Relaxed crystal structures

MnAuF6 (P-1), relaxed in r2SCAN+U:
{"group": "P-1", "cell": {"a": 6.175, "b": 5.788, "c": 5.445, "alpha": 53.31, "beta": 52.73, "gamma": 48.8}, "sites": [["Mn", "1a", 0, 0, 0], ["Au", "1h", 0.5, 0.5, 0.5], ["F", "2i", 0.7154, 0.0945, 0.4248], ["F", "2i", 0.3729, 0.7536, 0.125], ["F", "2i", 0.0293, 0.3591, 0.8151]]}

BiMnF8 (Cmmm), relaxed in r2SCAN+U:
{"group": "Cmmm", "cell": {"a": 5.821, "b": 7.931, "c": 5.745}, "sites": [["Bi", "2a", 0, 0, 0], ["Mn", "2c", 0.5, 0, 0.5], ["F", "4i", 0, 0.2474, 0], ["F", "4j", 0, 0.278, 0.5], ["F", "8o", 0.2509, 0, 0.2501]]}

BiMnF8 (C2/m), relaxed in r2SCAN+U:
{"group": "C2/m", "cell": {"a": 9.713, "b": 5.872, "c": 4.9, "beta": 92.41}, "sites": [["Bi", "2a", 0, 0, 0], ["Mn", "2d", 0, 0.5, 0.5], ["F", "4i", 0.168, 0, 0.7949], ["F", "4i", 0.35, 0, 0.2854], ["F", "8j", 0.0782, 0.246, 0.2625]]}

MnSbF7 (Cmcm), relaxed in r2SCAN+U:
{"group": "Cmcm", "cell": {"a": 6.01, "b": 15.321, "c": 5.373}, "sites": [["Mn", "4c", 0, 0.4058, 0.25], ["Sb", "4c", 0, 0.1325, 0.25], ["F", "4c", 0, 0.2567, 0.25], ["F", "4c", 0, 0.53, 0.25], ["F", "4c", 0, 0.0108, 0.25], ["F", "16h", 0.279, 0.3616, 0.4975]]}
